Relaxed crystal structures

Ba3Mo2O7 (I4/mmm), relaxed in r2SCAN:
{"group": "I4/mmm", "cell": {"a": 4.105, "c": 21.11}, "sites": [["Ba", "2b", 0, 0, 0.5], ["Ba", "4e", 0, 0, 0.3172], ["Mo", "4e", 0, 0, 0.094], ["O", "2a", 0, 0, 0], ["O", "8g", 0, 0.5, 0.0943], ["O", "4e", 0, 0, 0.1887]]}

Ba4Nb12O19 (I4/mmm), relaxed in r2SCAN:
{"group": "I4/mmm", "cell": {"a": 4.193, "c": 54.485}, "sites": [["Nb", "4c", 0, 0.5, 0], ["O", "2b", 0, 0, 0.5], ["Nb", "4e", 0, 0, 0.0384], ["O", "8g", 0, 0.5, 0.0389], ["Nb", "8g", 0, 0.5, 0.078], ["O", "4e", 0, 0, 0.4232], ["Nb", "4e", 0, 0, 0.114], ["O", "8g", 0, 0.5, 0.1166], ["O", "4e", 0, 0, 0.1541], ["Ba", "4e", 0, 0, 0.3488], ["Nb", "4e", 0, 0, 0.1898], ["O", "8g", 0, 0.5, 0.1903], ["O", "4e", 0, 0, 0.2267], ["Ba", "4e", 0, 0, 0.2762]]}

Ba4Nb6O13 (I4/mmm), relaxed in r2SCAN:
{"group": "I4/mmm", "cell": {"a": 4.177, "c": 37.623}, "sites": [["Nb", "4c", 0, 0.5, 0], ["O", "2b", 0, 0, 0.5], ["Nb", "4e", 0, 0, 0.0529], ["O", "8g", 0, 0.5, 0.0563], ["O", "4e", 0, 0, 0.1107], ["Ba", "4e", 0, 0, 0.3933], ["Nb", "4e", 0, 0, 0.1627], ["O", "8g", 0, 0.5, 0.1633], ["O", "4e", 0, 0, 0.2162], ["Ba", "4e", 0, 0, 0.2878]]}

Ba5Nb16O25 (I4/mmm), relaxed in r2SCAN:
{"group": "I4/mmm", "cell": {"a": 4.194, "c": 70.9}, "sites": [["O", "2a", 0, 0, 0], ["Ba", "2b", 0, 0, 0.5], ["Nb", "4e", 0, 0, 0.0296], ["O", "8g", 0, 0.5, 0.0283], ["Nb", "8g", 0, 0.5, 0.0577], ["O", "4e", 0, 0, 0.4411], ["Nb", "4e", 0, 0, 0.088], ["O", "8g", 0, 0.5, 0.0879], ["Nb", "8g", 0, 0.5, 0.1179], ["O", "4e", 0, 0, 0.383], ["Nb", "4e", 0, 0, 0.1455], ["O", "8g", 0, 0.5, 0.1475], ["O", "4e", 0, 0, 0.1763], ["Ba", "4e", 0, 0, 0.3259], ["Nb", "4e", 0, 0, 0.2038], ["O", "8g", 0, 0.5, 0.2041], ["O", "4e", 0, 0, 0.2321], ["Ba", "4e", 0, 0, 0.2701]]}

Ba4Ta6O13 (I4/mmm), relaxed in r2SCAN:
{"group": "I4/mmm", "cell": {"a": 4.165, "c": 37.604}, "sites": [["Ta", "4c", 0, 0.5, 0], ["O", "2b", 0, 0, 0.5], ["Ta", "4e", 0, 0, 0.0523], ["O", "8g", 0, 0.5, 0.0566], ["O", "4e", 0, 0, 0.1102], ["Ba", "4e", 0, 0, 0.3935], ["Ta", "4e", 0, 0, 0.1624], ["O", "8g", 0, 0.5, 0.163], ["O", "4e", 0, 0, 0.2158], ["Ba", "4e", 0, 0, 0.2874]]}

Ba8Ta16O31 (I4/mmm), relaxed in r2SCAN:
{"group": "I4/mmm", "cell": {"a": 4.169, "c": 86.392}, "sites": [["Ta", "4c", 0, 0.5, 0], ["O", "2b", 0, 0, 0.5], ["Ta", "4e", 0, 0, 0.0228], ["O", "8g", 0, 0.5, 0.0246], ["O", "4e", 0, 0, 0.0479], ["Ba", "4e", 0, 0, 0.4532], ["Ta", "4e", 0, 0, 0.0706], ["O", "8g", 0, 0.5, 0.0706], ["O", "4e", 0, 0, 0.0934], ["Ba", "4e", 0, 0, 0.4055], ["Ta", "4e", 0, 0, 0.1185], ["O", "8g", 0, 0.5, 0.1167], ["Ta", "8g", 0, 0.5, 0.1412], ["O", "4e", 0, 0, 0.3586], ["Ta", "4e", 0, 0, 0.1641], ["O", "8g", 0, 0.5, 0.1659], ["O", "4e", 0, 0, 0.1892], ["Ba", "4e", 0, 0, 0.3125], ["Ta", "4e", 0, 0, 0.2119], ["O", "8g", 0, 0.5, 0.2122], ["O", "4e", 0, 0, 0.2351], ["Ba", "4e", 0, 0, 0.2663]]}
